Computed properties of V2Mn7 (P-3m1)

This crystal was derived from V2Mo7 (P-3m1; itself a constructed crystal) by replacing Mo by Mn.

How was it computed?
PBEsol: plane-wave DFT (our DFT code), gave the structure
LDA+SOC: plane-wave DFT (VASP), at the PBEsol geometry
PET-OMat-S: machine-learned potential, relaxed for itself

Computing times, on virtual CPUs of a shared AMD EPYC server
Method | k-points | One run
PBEsol (our DFT code) | 8×8×4 | 56 s on 1 CPU
LDA+SOC (VASP) | 8×8×4 | not given
r2SCAN (our DFT code) | 8×8×4 | 58 s on 1 CPU
PET-OMat-S | n/a | under 1 s on 1 CPU
One run is the wall time to compute the 9-atom cell from scratch, at fixed geometry with those k-points, plus any analysis of its bands, orbitals and charges, which differs between methods.

The formation energy's elemental references include antiferromagnetic fcc Mn. Bulk V2Mn7 was computed with parallel spins. At its relaxed geometry under PBEsol, the lower of two antiparallel starts ends about 30 meV per magnetic atom lower, so the moment, gap and stability given are not the ground state's.

Where are the atoms?
The crystal is trigonal (P-3m1). Its primitive cell in extended XYZ format, in Å:
9
Lattice="3.9416 0 0 -1.9708 3.4135 0 0 0 7.2766" pbc="T T T"
V 0 2.276 1.615
V 1.971 1.138 5.661
Mn 0 0 0
Mn 0 0 2.407
Mn 0 0 4.869
Mn 0 2.276 3.913
Mn 1.971 1.138 3.363
Mn 0 2.276 6.461
Mn 1.971 1.138 0.815

What is known of its stability?
At 0 K, PBEsol finds no imaginary vibration at the zone centre.

What does the calculation predict?
Property | PBEsol | LDA+SOC | PET-OMat-S
Formation energy (eV/atom) | −0.069 | n/a | −0.072
Spin moment per atom (μB) | 0.16 | 0.08 | n/a
Volume per atom (Å³) | 10.88 | n/a | 11.34
Bulk modulus (GPa) | 260 | n/a | 156

It has no band gap in PBEsol, and the states at the Fermi level are mainly Mn d. With 11×11×5 k-points in place of 8×8×4, PBEsol gives a spin moment per atom of 0.13 μB. r2SCAN-L in the program VASP has no result, as it failed a test of convergence. The hybrid HISS in our DFT code has no result, as its electronic state failed the program's own checks.